Relaxed surfaces of TbScSe2 (C2/m)

Miller indices refer to the conventional cell with roughly a = 13.2 Å, b = 4.0 Å, c = 6.9 Å, beta = 100.0°. A slab's termination, or an adsorbate's site, needn't be the most stable one. Unless it was free, the lattice is the bulk crystal's, which may come from another functional.

A (101) slab (8 Sc, 16 Se and 8 Tb atoms), relaxed in r2SCAN with the first 16 atoms held:
32
Lattice="3.9607 0 0 0 15.9209 0 0 0 24.0213" pbc="T T F"
Sc 0 3.927 10.517
Se 1.98 14.077 10.503
Se 1.98 2 10.604
Tb 0 7.933 10.571
Se 1.98 9.961 10.604
Tb 0 11.988 10.637
Sc 0 0.073 10.691
Se 1.98 5.844 10.704
Se 0 4.116 13.317
Sc 1.98 9.887 13.33
Se 0 0 13.417
Se 0 7.96 13.417
Tb 1.98 13.894 13.384
Tb 1.98 2.027 13.45
Sc 1.98 6.033 13.505
Se 0 11.805 13.518
Se 0 4.005 7.609
Se 0 8.135 7.567
Se 0 11.952 7.619
Se 0 15.786 7.67
Tb 1.98 1.96 7.91
Tb 1.98 6.055 7.965
Sc 1.98 10.034 8.037
Sc 1.98 13.85 7.968
Sc 0 15.848 15.985
Tb 0 3.906 16.056
Tb 0 8.001 16.112
Sc 0 12.031 16.054
Se 1.98 5.956 16.412
Se 1.98 10.096 16.351
Se 1.98 13.929 16.402
Se 1.98 1.825 16.454

A (31-1) slab (8 Sc, 16 Se and 8 Tb atoms), relaxed in r2SCAN with the first 16 atoms held:
32
Lattice="7.9595 0 0 3.963 7.9393 0 0 0 23.994" pbc="T T F"
Sc 3.935 0.089 10.549
Se 6.082 5.947 10.498
Se 1.971 1.98 10.593
Se 5.951 1.98 10.593
Sc 7.966 3.872 10.638
Tb 3.952 4.007 10.567
Tb 3.953 7.893 10.619
Se 9.783 5.953 10.689
Se 8.053 7.927 13.305
Tb 1.961 1.933 13.427
Sc 5.906 2.069 13.356
Se 3.942 3.96 13.401
Se 7.922 3.96 13.401
Sc 9.937 5.852 13.446
Tb 5.923 5.987 13.375
Se 11.753 7.933 13.497
Se 4.078 3.954 7.533
Se 7.927 0.015 7.57
Se 7.933 7.915 7.644
Se 7.819 3.968 7.703
Tb 1.981 2.009 7.896
Sc 5.942 1.918 8.022
Tb 9.95 5.907 7.972
Sc 5.884 6.021 7.958
Tb 3.922 0.033 16.022
Sc 7.93 4.022 15.972
Sc 3.991 7.858 16.036
Tb 3.932 3.931 16.098
Se 6.054 1.972 16.291
Se 9.902 5.964 16.35
Se 5.945 5.925 16.424
Se 1.835 1.986 16.461

A (201) slab (12 Sc, 24 Se and 12 Tb atoms), relaxed in r2SCAN:
48
Lattice="7.9214 0 0 -1.9804 10.3504 0 0 0 28.3631" pbc="T T F"
Se 5.949 2.978 7.616
Se 1.985 6.394 8.446
Sc -0.099 4.641 8.502
Sc 4.068 4.639 8.498
Se 5.941 6.515 8.635
Tb 0.065 8.293 9.422
Tb 3.9 8.312 9.422
Se 3.948 0.011 9.667
Se -1.968 10.297 9.726
Tb 5.949 1.948 10.26
Tb 1.975 1.92 10.383
Se 0.007 3.936 10.988
Se 3.955 3.927 10.978
Sc 1.988 5.852 11.271
Sc 5.936 5.778 11.355
Se -0.011 7.629 12.058
Se 3.974 7.625 12.052
Sc 1.992 9.52 12.411
Sc 5.93 9.537 12.463
Se 1.987 0.971 13.097
Se 5.934 0.975 13.079
Tb -0.003 2.99 13.616
Tb 3.963 3.002 13.607
Se 1.98 4.971 14.182
Se 5.941 4.971 14.182
Tb 3.964 6.952 14.747
Tb -0.003 6.94 14.756
Se 1.973 8.971 15.266
Se 5.948 8.967 15.284
Sc 5.952 0.405 15.9
Sc 1.969 0.422 15.952
Se -0.013 2.317 16.311
Se 3.972 2.313 16.305
Sc 5.946 4.164 17.008
Sc 1.973 4.09 17.093
Se 0.006 6.015 17.385
Se 3.953 6.006 17.375
Tb 1.986 8.022 17.981
Tb 5.933 7.994 18.103
Se 3.949 9.996 18.637
Se 0.013 9.931 18.696
Tb 0.061 1.631 18.941
Tb 3.896 1.649 18.941
Se 5.941 3.427 19.728
Se 1.976 3.548 19.917
Sc -0.107 5.303 19.865
Sc 4.06 5.301 19.861
Se 5.933 6.964 20.747
